Relaxed crystal structures

HfTe8 (R-3), relaxed in r2SCAN+rVV10:
{"group": "R-3", "cell": {"a": 7.25, "c": 19.839}, "sites": [["Hf", "3a", 0, 0, 0], ["Te", "6c", 0, 0, 0.3321], ["Te", "18f", 0.322, 0.0034, 0.0875]]}

Hf4Te5 (P63/mmc), relaxed in r2SCAN+D3:
{"group": "P6_3/mmc", "cell": {"a": 3.773, "c": 36.872}, "sites": [["Te", "2c", "1/3", "2/3", 0.25], ["Hf", "4e", 0, 0, 0.1984], ["Te", "4f", "1/3", "2/3", 0.147], ["Hf", "4e", 0, 0, 0.0928], ["Te", "4f", "1/3", "2/3", 0.0439]]}

Hf4Te9 (R-3m), relaxed in r2SCAN+rVV10:
{"group": "R-3m", "cell": {"a": 11.882, "c": 19.728}, "sites": [["Hf", "18f", 0.3319, 0, 0], ["Hf", "6c", 0, 0, 0.3337], ["Te", "18h", 0.8875, 0.1125, 0.0865], ["Te", "18h", 0.2223, 0.7777, 0.0887], ["Te", "18h", 0.5564, 0.4436, 0.0884]]}

HfTe (P4/nmm), relaxed in r2SCAN+D3:
{"group": "P4/nmm", "origin": 2, "cell": {"a": 3.704, "c": 7.177}, "sites": [["Hf", "2c", 0.25, 0.25, 0.1202], ["Te", "2c", 0.25, 0.25, 0.6981]]}

Hf2Te (P4/nmm), relaxed in r2SCAN+D3:
{"group": "P4/nmm", "origin": 2, "cell": {"a": 3.777, "c": 10.211}, "sites": [["Hf", "2c", 0.25, 0.25, 0.062], ["Hf", "2c", 0.25, 0.25, 0.7653], ["Te", "2c", 0.25, 0.25, 0.36]]}

Hf4Te3 (I4/mmm), relaxed in r2SCAN+rVV10:
{"group": "I4/mmm", "cell": {"a": 3.696, "c": 24.035}, "sites": [["Te", "2a", 0, 0, 0], ["Hf", "4e", 0, 0, 0.4362], ["Hf", "4e", 0, 0, 0.1344], ["Te", "4e", 0, 0, 0.3092]]}

Hf18Te17 (P4mm), relaxed in r2SCAN+D3:
{"group": "P4mm", "cell": {"a": 11.031, "c": 7.292}, "sites": [["Te", "4e", 0.325, 0, 0.803], ["Te", "4d", 0.3322, 0.3322, 0.7983], ["Hf", "1a", 0, 0, 0.3806], ["Hf", "4e", 0.3331, 0, 0.3842], ["Hf", "4d", 0.3322, 0.3322, 0.385], ["Hf", "4d", 0.1604, 0.1604, 0.6137], ["Hf", "4f", 0.1642, 0.5, 0.6205], ["Hf", "1b", 0.5, 0.5, 0.6216], ["Te", "4d", 0.1664, 0.1664, 0.1955], ["Te", "4f", 0.167, 0.5, 0.2015], ["Te", "1b", 0.5, 0.5, 0.2046]]}

Hf17Te18 (P4mm), relaxed in r2SCAN+D3:
{"group": "P4mm", "cell": {"a": 11.108, "c": 7.233}, "sites": [["Te", "1a", 0, 0, 0.805], ["Te", "4e", 0.3327, 0, 0.8111], ["Te", "4d", 0.3328, 0.3328, 0.8132], ["Hf", "4e", 0.3327, 0, 0.3927], ["Hf", "4d", 0.3331, 0.3331, 0.3917], ["Hf", "4d", 0.1659, 0.1659, 0.629], ["Hf", "4f", 0.1664, 0.5, 0.6307], ["Hf", "1b", 0.5, 0.5, 0.6313], ["Te", "4d", 0.1651, 0.1651, 0.2269], ["Te", "4f", 0.1668, 0.5, 0.2107], ["Te", "1b", 0.5, 0.5, 0.2106]]}

Hf4Te5 (Pmmn), relaxed in r2SCAN+rVV10:
{"group": "Pmmn", "origin": 2, "cell": {"a": 3.733, "b": 19.32, "c": 6.918}, "sites": [["Hf", "4e", 0.25, 0.452, 0.1327], ["Hf", "4e", 0.25, 0.6429, 0.1256], ["Te", "2a", 0.25, 0.25, 0.7546], ["Te", "4e", 0.25, 0.4491, 0.6913], ["Te", "4e", 0.25, 0.6485, 0.7232]]}

Hf5Te2 (I4/mmm), relaxed in r2SCAN+rVV10:
{"group": "I4/mmm", "cell": {"a": 3.734, "c": 24.193}, "sites": [["Hf", "2a", 0, 0, 0], ["Hf", "4e", 0, 0, 0.4383], ["Hf", "4e", 0, 0, 0.1351], ["Te", "4e", 0, 0, 0.3114]]}
